Relaxed crystal structures

Cs2TlBiCl6 (Fm-3m), relaxed in r2SCAN:
{"group": "Fm-3m", "cell": {"a": 11.436}, "sites": [["Cs", "8c", 0.25, 0.25, 0.25], ["Tl", "4a", 0, 0, 0], ["Bi", "4b", 0.5, 0.5, 0.5], ["Cl", "24e", 0.2637, 0, 0]]}

Cs2BiInCl6 (Fm-3m), relaxed in r2SCAN:
{"group": "Fm-3m", "cell": {"a": 11.324}, "sites": [["Cs", "8c", 0.25, 0.25, 0.25], ["In", "4a", 0, 0, 0], ["Bi", "4b", 0.5, 0.5, 0.5], ["Cl", "24e", 0.2604, 0, 0]]}

Cs2TlSbCl6 (Fm-3m), relaxed in r2SCAN:
{"group": "Fm-3m", "cell": {"a": 11.314}, "sites": [["Cs", "8c", 0.25, 0.25, 0.25], ["Tl", "4a", 0, 0, 0], ["Sb", "4b", 0.5, 0.5, 0.5], ["Cl", "24e", 0.2661, 0, 0]]}

Cs2TlPCl6 (Fm-3m), relaxed in r2SCAN:
{"group": "Fm-3m", "cell": {"a": 10.837}, "sites": [["Cs", "8c", 0.25, 0.25, 0.25], ["Tl", "4a", 0, 0, 0], ["P", "4b", 0.5, 0.5, 0.5], ["Cl", "24e", 0.2765, 0, 0]]}

Cs2TlAsCl6 (Fm-3m), relaxed in r2SCAN:
{"group": "Fm-3m", "cell": {"a": 10.995}, "sites": [["Cs", "8c", 0.25, 0.25, 0.25], ["Tl", "4a", 0, 0, 0], ["As", "4b", 0.5, 0.5, 0.5], ["Cl", "24e", 0.2727, 0, 0]]}
